Relaxed point defects in CuZn2AlSe4 (I-42m)

Each is one defect in a periodic cell, named by the atoms that it adds and removes. Nearby atoms may have rearranged, and its site needn't be the most stable one. Unless it was free, the lattice is the bulk crystal's, which may come from another functional.

One interstitial B atom (Al6BCu6Se24Zn12, charge -1), loosely relaxed in r2SCAN:
49
Lattice="2.815 -8.445 -5.5966 2.815 8.445 -5.5966 8.445 -2.815 5.5966" pbc="T T T"
Zn 5.428 -3.104 -8.641
Se 6.963 -4.26 -6.97
Se 4.282 -1.436 -7.048
Se 4.197 4.428 -7.021
Se 9.739 -1.314 -6.854
Se 7.002 1.495 -6.944
Al 5.641 -0.033 -5.656
Cu 2.897 3.015 -5.71
Cu 8.388 -2.9 -5.573
Cu 2.821 -2.645 -5.557
Al 5.618 -5.552 -5.486
Cu 13.995 -2.908 -5.471
Al 11.183 0.087 -5.535
Se 9.896 -4.317 -4.313
Se 7.013 -1.408 -4.257
Se 4.28 1.376 -4.307
Se 4.198 -4.116 -4.173
Se 12.634 -1.314 -4.238
Se 9.798 1.529 -4.229
Se 6.904 4.22 -4.243
Se 7.028 -6.909 -4.111
Se 4.201 7.022 -4.105
Zn 11.299 -2.925 -2.923
Zn 8.425 0.027 -2.858
Zn 5.58 -8.367 -2.778
Zn 2.777 -5.556 -2.787
Zn 2.781 0.141 -2.775
Zn 5.57 2.762 -2.771
Zn 8.455 -5.471 -2.719
Zn 5.621 -2.727 -2.718
Zn 8.156 5.599 -2.705
Se 9.939 -1.425 -1.624
Se 7.025 1.387 -1.387
Se 9.757 4.334 -1.396
Se 7.124 -3.983 -1.273
Se 4.175 -1.32 -1.317
Se 9.814 -6.956 -1.25
Se 1.436 1.331 -1.064
Cu 5.638 -5.46 -0.052
Al 8.578 2.715 -0.06
Al 2.77 -2.697 0.052
Al 8.485 -2.349 0.108
Cu 5.569 0.109 0.069
B 9.938 1.643 1.077
Se 9.81 -4.005 1.341
Se 9.588 -0.259 1.312
Se 6.696 -1.429 1.532
Zn 8.371 -5.412 2.732
Zn 8.123 -0.336 3.274

One interstitial B atom (Al6BCu6Se24Zn12, charge -3), loosely relaxed in r2SCAN:
49
Lattice="2.815 -8.445 -5.5966 2.815 8.445 -5.5966 8.445 -2.815 5.5966" pbc="T T T"
Zn 5.599 -2.734 -8.49
Zn 5.694 2.741 -8.348
Se 6.99 -4.204 -7.116
Se 4.27 -1.274 -7.07
Se 4.29 4.318 -7.042
Se 7.119 1.368 -6.943
Al 5.634 -5.559 -5.698
Cu 3.022 -2.647 -5.562
Se 9.377 -1.334 -5.614
Al 5.668 0.008 -5.624
Cu 8.141 -3.287 -5.276
Se 7.068 -6.963 -4.525
Se 4.286 1.492 -4.309
Se 4.204 7.083 -4.325
Se 4.238 -4.263 -4.224
Se 12.774 -1.395 -4.249
Se 10.116 1.6 -4.246
Se 7.132 4.404 -4.22
Se 9.832 -4.562 -4.126
Se 6.724 -1.466 -4.074
Zn 8.627 -0.052 -3.225
Zn 11.162 -2.838 -3.118
Zn 5.873 -8.652 -2.977
Zn 5.757 2.89 -2.888
Zn 2.901 0.106 -2.838
Zn 5.524 -2.958 -2.625
Zn 7.749 -6.924 -2.116
B 7.44 -9.06 -1.739
Se 7.216 1.433 -1.598
Se 7.165 -4.305 -1.454
Se 9.889 -1.412 -1.547
Se 1.429 1.494 -1.487
Se 9.756 4.41 -1.452
Se 10.16 -6.918 -1.303
Se 4.188 -1.381 -1.346
Cu 11.3 0.007 -0.167
Cu 5.775 0.099 -0.202
Al 8.643 -8.448 -0.14
Al 8.507 -2.8 -0.15
Al 8.44 2.908 -0.111
Cu 5.703 -5.586 0.004
Al 2.825 -2.794 0.014
Se 7.185 -1.322 1.176
Se 9.927 1.477 1.185
Se 9.945 -4.082 1.314
Zn 8.483 0.143 2.671
Zn 8.474 -5.39 2.818
Zn 5.548 -2.164 2.891
Cu 8.472 -2.747 5.471

One interstitial B atom (Al6BCu6Se24Zn12, charge -2, atomic moments summing to 0.6 μB), loosely relaxed in r2SCAN:
49
Lattice="2.815 -8.445 -5.5966 2.815 8.445 -5.5966 8.445 -2.815 5.5966" pbc="T T T"
Zn 5.666 -2.756 -8.481
Se 6.999 -4.282 -7.113
Se 4.347 -1.297 -7.056
Se 7.019 1.515 -7.13
Se 4.246 4.304 -7.043
Se 8.843 -1.247 -6.371
Al 5.821 0.008 -5.677
Cu 2.923 2.812 -5.658
Al 5.624 -5.52 -5.644
Cu 2.972 -2.67 -5.643
Al 5.622 5.625 -5.569
Cu 8.066 -3.188 -5.28
Se 12.676 -1.31 -4.444
Se 9.989 1.392 -4.391
Se 7.079 -6.77 -4.302
Se 9.996 -4.219 -4.308
Se 4.328 1.375 -4.303
Se 7.065 4.185 -4.293
Se 4.186 7.083 -4.329
Se 4.27 -4.119 -4.228
Se 6.888 -1.408 -4.015
Zn 11.399 -2.727 -2.962
Zn 5.711 -8.46 -2.921
Zn 2.76 -5.56 -2.929
Zn 8.55 0.082 -2.904
Zn 8.578 -5.559 -2.826
Zn 5.748 2.741 -2.845
Zn 2.95 0.044 -2.745
Zn 5.553 -2.805 -2.565
B 7.554 -9.432 -2.086
Se 9.985 -1.389 -1.494
Se 9.864 4.246 -1.506
Se 10.042 -6.886 -1.41
Se 7.118 1.379 -1.39
Se 1.461 1.48 -1.412
Se 7.17 -4.189 -1.347
Se 4.257 -1.33 -1.122
Al 8.459 -8.507 -0.456
Cu 5.668 -5.666 -0.073
Al 8.638 -2.767 -0.074
Al 8.515 2.819 -0.14
Se 7.306 -1.39 1.251
Se 9.936 1.459 1.251
Se 9.997 -4.148 1.354
Cu 4.908 -0.703 1.442
Zn 8.464 -5.594 2.647
Zn 5.628 -2.687 2.742
Zn 8.517 0.097 2.72
Cu 8.438 -2.781 5.462

One interstitial B atom (Al6BCu6Se24Zn12, atomic moments summing to 0.7 μB), loosely relaxed in r2SCAN:
49
Lattice="2.815 -8.445 -5.5966 2.815 8.445 -5.5966 8.445 -2.815 5.5966" pbc="T T T"
Zn 5.545 -2.815 -8.569
Zn 5.59 2.845 -8.38
Se 6.941 -4.203 -6.988
Se 4.237 -1.408 -6.987
Se 6.991 1.446 -6.954
Se 4.204 4.384 -7.015
Se 9.787 -1.346 -6.917
Al 5.603 -5.56 -5.551
Cu 2.813 -2.757 -5.585
Cu 8.386 -2.849 -5.607
Al 5.642 -0.027 -5.616
Cu 2.906 3.038 -5.642
Cu 13.955 -2.835 -5.493
Al 11.158 0.054 -5.524
Se 9.864 -4.224 -4.267
Se 4.268 1.391 -4.276
Se 6.905 4.226 -4.259
Se 7.026 -6.953 -4.212
Se 4.193 -4.175 -4.191
Se 7.026 -1.402 -4.226
Se 12.582 -1.346 -4.188
Se 9.776 1.475 -4.203
Se 4.26 7.117 -4.188
Zn 5.635 -8.351 -2.779
Zn 8.449 -5.569 -2.814
Zn 11.219 -2.855 -2.792
Zn 5.618 -2.772 -2.764
Zn 8.391 0.033 -2.776
Zn 2.811 0.065 -2.806
Zn 5.568 2.81 -2.753
Zn 8.226 5.614 -2.809
Se 7.043 -4.174 -1.352
Se 9.83 -1.41 -1.415
Se 4.21 -1.35 -1.351
Se 9.793 4.365 -1.448
Se 9.776 -7.017 -1.28
Se 7.065 1.488 -1.34
Se 1.43 1.305 -1.153
Cu 5.582 -5.561 -0.014
Al 2.785 -2.71 0.018
Al 8.4 -2.725 0.014
Cu 5.618 0.102 0.001
Al 8.569 2.894 -0.018
B 10.021 1.924 1.142
Se 9.827 -4.126 1.345
Se 6.833 -1.462 1.389
Se 9.697 0.143 1.547
Zn 8.366 -5.496 2.748
Zn 7.999 -0.47 3.303

One interstitial B atom (Al6BCu6Se24Zn12, charge +2, atomic moments summing to 0.7 μB), loosely relaxed in r2SCAN:
49
Lattice="2.815 -8.445 -5.5966 2.815 8.445 -5.5966 8.445 -2.815 5.5966" pbc="T T T"
Zn 5.615 -2.8 -8.461
Zn 8.207 0.109 -8.494
Zn 5.614 2.828 -8.378
Se 10.181 -1.076 -7.362
Se 6.995 -4.229 -7.06
Se 4.247 -1.369 -7.05
Se 6.994 1.417 -6.918
Se 4.252 4.218 -6.935
Al 5.489 -5.483 -5.718
Al 5.587 -0.002 -5.6
Cu 2.841 2.795 -5.592
Cu 8.446 2.803 -5.588
Al 11.281 0.07 -5.484
Cu 3.063 -2.552 -5.423
Cu 8.093 -3.097 -5.343
Se 6.803 -6.83 -4.256
Se 9.908 -4.158 -4.314
Se 12.698 -1.377 -4.269
Se 4.202 7.017 -4.285
Se 4.196 -4.182 -4.198
Se 6.999 -1.374 -4.224
Se 4.195 1.358 -4.215
Se 9.81 1.395 -4.187
Se 6.983 4.149 -4.222
Zn 8.308 -5.382 -2.992
B 8.58 -8.306 -2.887
Zn 8.539 5.378 -2.903
Zn 11.283 -2.751 -2.839
Zn 5.621 2.703 -2.768
Zn 11.262 2.754 -2.755
Zn 5.598 -2.739 -2.73
Zn 2.881 -0.072 -2.733
Zn 8.395 -0.026 -2.734
Se 9.708 -7.135 -1.622
Se 7.022 -4.222 -1.359
Se 9.888 -1.417 -1.387
Se 1.407 1.377 -1.37
Se 9.848 4.155 -1.332
Se 4.3 -1.355 -1.187
Se 6.957 1.314 -1.243
Al 8.604 -2.947 -0.105
Al 2.842 -2.823 0.007
Al 8.41 2.762 -0.031
Cu 11.235 5.622 -0.026
Cu 5.725 0.097 0.65
Se 7.225 -1.654 1.349
Se 9.853 1.414 1.317
Se 9.863 -4.282 1.413
Zn 8.634 -0.147 2.649
